Relaxed structures from a DFT study of gaseous Cu(NH2)2; name: diamidocopper

They can include metastable forms and fragments. An ion may have rearranged or come apart. Learned potentials proposed many of the starting structures.

The neutral form of Cu(NH2)2 (1 Cu, 4 H and 2 N atoms, doublet), relaxed in ωB97X-D3(BJ):
7
pbc="F F F"
Cu -0.003 0.004 -0.001
N 0.536 0.028 -1.69
H 1.135 -0.662 -2.122
H 0.296 0.73 -2.375
N -0.537 -0.026 1.69
H -1.134 0.66 2.13
H -0.292 -0.734 2.367

The cation of Cu(NH2)2 (1 Cu, 4 H and 2 N atoms, charge +1, singlet), relaxed in ωB97X-D3(BJ):
7
pbc="F F F"
Cu 0.284 -0.126 2.137
N -0.076 -0.471 0.236
H 0.532 -1.243 -0.031
H -1.03 -0.77 0.026
N 0.339 0.665 -0.549
H -0.227 1.464 -0.284
H 0.177 0.48 -1.534

The anion of Cu(NH2)2 (1 Cu, 4 H and 2 N atoms, charge -1, singlet), relaxed in ωB97X-D3(BJ):
7
pbc="F F F"
Cu -0.093 -0.077 -0.033
N 0.552 -0.198 -1.794
H 1.513 0.116 -1.903
H 0.017 0.345 -2.467
N -0.834 -0.031 1.692
H -0.477 0.723 2.274
H -0.677 -0.879 2.231
